Relaxed surfaces of SrCd2Br6 (R-3)

Miller indices refer to the conventional cell with roughly a = 7.2 Å, c = 18.9 Å. A slab's termination, or an adsorbate's site, needn't be the most stable one. Unless it was free, the lattice is the bulk crystal's, which may come from another functional.

A (0001) slab (18 Br, 6 Cd and 3 Sr atoms), relaxed in r2SCAN+rVV10 with the first 9 atoms held:
27
Lattice="7.1881 0 0 -3.594 6.2251 0 0 0 31.2522" pbc="T T F"
Br 2.29 0.153 14.021
Br 5.911 1.907 14.021
Br 2.582 4.166 14.021
Cd 3.594 2.075 15.602
Sr 0 4.15 15.626
Cd 0 0 15.651
Br 4.871 0.168 17.231
Br 1.304 1.922 17.231
Br 4.607 4.135 17.231
Br 2.59 0.006 7.727
Br 5.888 2.24 7.727
Br 2.304 3.979 7.727
Sr 0 0 9.316
Cd 3.594 2.075 9.331
Cd 0 4.15 9.298
Br 1.287 2.248 10.901
Br -2.291 3.986 10.901
Br 1.004 6.216 10.901
Br -1.004 2.084 20.352
Br 2.291 4.314 20.352
Br -1.287 6.052 20.352
Cd 0 0 21.921
Sr 3.594 2.075 21.936
Cd 0 4.15 21.954
Br 1.004 2.069 23.525
Br -2.304 4.322 23.525
Br 1.301 6.06 23.525
